Relaxed surfaces of Th5NiN4 (R3m)

Miller indices refer to the conventional cell with roughly a = 3.7 Å, c = 46.4 Å. A slab's termination, or an adsorbate's site, needn't be the most stable one. Unless it was free, the lattice is the bulk crystal's, which may come from another functional.

A (01-18) slab (16 N, 4 Ni and 20 Th atoms), relaxed in r2SCAN with the first 17 atoms held:
40
Lattice="3.6689 0 0 0 17.9599 0 0 0 25.8721" pbc="T T F"
N 0 0.826 10.769
Th 1.834 17.095 11.066
N 0 15.277 11.294
Th 1.834 13.438 11.511
N 0 11.63 11.746
Th 1.834 9.835 11.986
N 0 8.045 12.229
Th 1.834 6.183 12.434
Ni 0 3.984 12.459
Th 0 1.277 13.413
N 1.834 17.286 13.571
Th 0 15.596 13.867
N 1.834 13.778 14.096
Th 0 11.939 14.313
N 1.834 10.131 14.547
Th 0 8.336 14.787
N 1.834 6.546 15.031
Th 0 4.123 8.043
N 1.834 2.271 8.116
Th 0 0.631 8.366
N 1.834 16.772 8.599
Th 0 14.931 8.842
N 1.834 13.181 8.925
Th 0 11.415 9.282
Ni 1.834 5.552 9.529
N 1.834 9.614 9.462
Th 0 7.849 9.593
Th 1.834 2.791 10.7
Th 0 4.681 15.247
Ni 1.834 2.446 15.398
Th 1.834 17.624 16.223
N 0 15.706 16.359
Th 1.834 13.999 16.573
Ni 0 1.795 16.783
N 0 12.272 16.861
Th 1.834 10.445 17
N 0 8.679 17.328
Th 1.834 6.89 17.477
N 0 5.153 17.815
Th 1.834 3.416 18.08

A (01-18) slab (32 N, 8 Ni and 40 Th atoms), relaxed in r2SCAN with the first 30 atoms held:
80
Lattice="3.6689 0 0 0 35.9198 0 0 0 26.8509" pbc="T T F"
Th 0 13.269 11.59
Th 0 31.229 11.59
N 1.834 11.319 11.748
N 1.834 29.279 11.748
Th 0 9.628 12.045
Th 0 27.588 12.045
N 1.834 7.81 12.273
N 1.834 25.77 12.273
Th 0 5.971 12.49
Th 0 23.931 12.49
N 1.834 4.164 12.724
N 1.834 22.124 12.724
Th 0 2.368 12.965
Th 0 20.328 12.965
N 1.834 0.578 13.208
N 1.834 18.538 13.208
Ni 1.834 14.477 13.438
Th 0 16.676 13.413
Ni 1.834 32.437 13.438
Th 0 34.636 13.413
Th 1.834 11.77 14.392
Th 1.834 29.73 14.392
N 0 9.82 14.549
N 0 27.78 14.549
Th 1.834 8.129 14.846
Th 1.834 26.089 14.846
N 0 6.311 15.075
N 0 24.271 15.075
Th 1.834 4.472 15.292
Th 1.834 22.432 15.292
Th 0 1.446 8.085
Ni 1.834 35.387 8.182
Th 1.834 32.418 8.655
Th 1.834 14.592 8.938
N 0 12.742 9.028
N 0 30.717 8.957
Th 1.834 11.108 9.327
Th 1.834 29.022 9.335
Ni 0 34.272 9.458
N 0 9.256 9.573
N 0 27.213 9.555
Th 1.834 7.468 9.787
Th 1.834 25.409 9.812
N 0 23.657 9.916
N 0 5.789 9.999
Th 1.834 3.892 10.203
Th 1.834 21.888 10.281
N 0 2.043 10.358
Ni 0 15.999 10.47
N 0 20.082 10.466
Th 1.834 18.323 10.632
Th 1.834 0.129 10.784
Ni 0 31.698 14.981
Th 1.834 0.834 15.722
N 0 2.659 15.708
Th 1.834 18.82 15.718
N 0 20.649 15.788
Th 1.834 15.162 16.214
N 0 17.099 16.184
N 0 35.077 16.297
Ni 0 12.987 16.366
Th 1.834 33.14 16.468
Th 0 28.062 17.024
Th 0 10.153 17.203
N 1.834 8.286 17.367
Th 0 6.582 17.529
Th 0 24.611 17.506
N 1.834 26.381 17.455
N 1.834 22.673 17.748
N 1.834 4.774 17.803
Ni 1.834 12.282 17.766
N 1.834 1.351 18.145
Th 0 3.079 18.054
Th 0 20.988 18.102
N 1.834 19.203 18.177
Th 0 17.363 18.517
N 1.834 34.107 18.516
Th 0 35.429 18.652
N 1.834 15.708 18.756
Th 0 13.85 19.032

A (01-15) slab (16 N, 4 Ni and 20 Th atoms), relaxed in r2SCAN with the first 14 atoms held:
40
Lattice="3.6689 0 0 1.8345 16.6976 0 0 0 28.8095" pbc="T T F"
Th 1.834 3.803 12.452
N 3.669 2.06 12.986
Th 3.669 9.839 13.354
Th 1.834 0.33 13.525
N 1.834 7.942 13.837
N 1.834 15.304 14.065
Th 3.669 6.325 14.413
Th 3.669 13.503 14.58
N 1.834 4.571 14.943
Ni 1.834 11.339 14.973
Th 3.669 2.795 15.466
N 1.834 1.052 16
Th 1.834 8.831 16.368
Th 1.834 16.02 16.538
Th 3.669 8.285 8.381
N 1.834 9.625 8.358
N 1.834 6.506 9.117
Th 3.669 4.786 9.539
N 1.834 3.139 9.95
Th 1.834 10.812 10.288
Th 3.669 1.441 10.604
N 3.669 8.969 10.641
N 3.669 16.396 11.069
Th 1.834 7.375 11.448
Th 1.834 14.664 11.478
Ni 3.669 12.574 11.555
N 3.669 5.603 11.816
N 3.669 7.018 17.029
Ni 3.669 10.713 17.025
N 3.669 14.461 17.21
Th 1.834 5.273 17.404
Th 1.834 12.654 17.677
N 3.669 3.454 17.884
Th 1.834 1.836 18.402
N 3.669 0.149 18.941
Ni 1.834 10.15 19.02
Th 3.669 8.08 19.235
Th 3.669 15.13 19.539
N 1.834 13.506 20.179
Th 3.669 11.849 20.535

A (10-11) slab (32 N, 8 Ni and 40 Th atoms), relaxed in r2SCAN with the first 28 atoms held:
80
Lattice="7.3379 0 0 -1.8345 15.8709 0 0 0 28.3012" pbc="T T F"
N 1.834 6.62 12.136
N 5.503 6.62 12.136
Th 1.834 2.152 12.435
Th 5.503 2.152 12.435
Th 0 14.168 12.693
Th 3.669 14.168 12.693
N 0 9.686 12.992
N 3.669 9.686 12.992
Th 0 5.224 13.291
Th 3.669 5.224 13.291
Ni 0 0.3 13.62
Ni 3.669 0.3 13.62
N 1.834 12.596 13.859
N 5.503 12.596 13.859
Th 1.834 8.241 14.151
Th 5.503 8.241 14.151
N 1.834 3.835 14.445
N 5.503 3.835 14.445
Th 0 11.32 15.006
Th 3.669 11.32 15.006
N 0 6.832 15.306
N 3.669 6.832 15.306
Th 0 2.364 15.605
Th 3.669 2.364 15.605
Th 1.834 14.38 15.863
Th 5.503 14.38 15.863
N 1.834 9.898 16.163
N 5.503 9.898 16.163
Th 1.855 7.61 8.017
N 5.608 3.252 8.559
N 1.883 3.039 8.804
Th 3.763 10.805 8.787
Th -0.04 10.907 8.813
Th 3.811 2 9.072
Th 0 1.961 9.175
N 0.332 6.537 9.188
N 3.401 6.534 9.198
Th 1.923 13.792 9.605
Th 5.498 13.785 9.621
N 1.825 9.274 9.685
Th 5.54 5.095 9.889
N 5.542 9.594 9.872
Th 1.868 4.921 10.203
Ni 5.815 0.029 10.426
N 3.691 12.445 10.635
N 0.045 12.528 10.675
Th -0.004 8.092 11.035
Th 3.698 8.091 11.04
Ni 3.386 0.111 11.088
N -0.11 3.585 11.109
N 3.899 3.723 11.068
Th 1.853 11.075 11.823
Th 5.508 11.126 11.89
Ni 5.483 0.374 15.371
Th 1.838 5.386 16.402
Th 5.504 5.44 16.471
Ni 1.757 0.525 17.222
N 0.16 12.807 17.223
N 3.56 12.848 17.176
Th 0.021 8.413 17.256
Th 3.656 8.416 17.257
N -0.009 4.088 17.647
Ni 4.194 0.619 17.731
Ni 6.663 0.633 17.67
N 3.68 4.098 17.662
Th 5.518 11.568 18.12
N 1.83 6.897 18.426
Th 1.842 11.404 18.391
N 5.507 7.23 18.612
Th 1.836 2.711 18.676
Th 5.491 2.79 18.787
N -0.286 9.94 19.108
N 3.976 9.949 19.106
Th 0.068 14.508 19.161
Th 3.66 14.485 19.207
Th 0.073 5.644 19.507
Th 3.588 5.657 19.517
N 5.541 13.39 19.576
N 1.85 13.243 19.712
Th 5.509 8.876 20.283
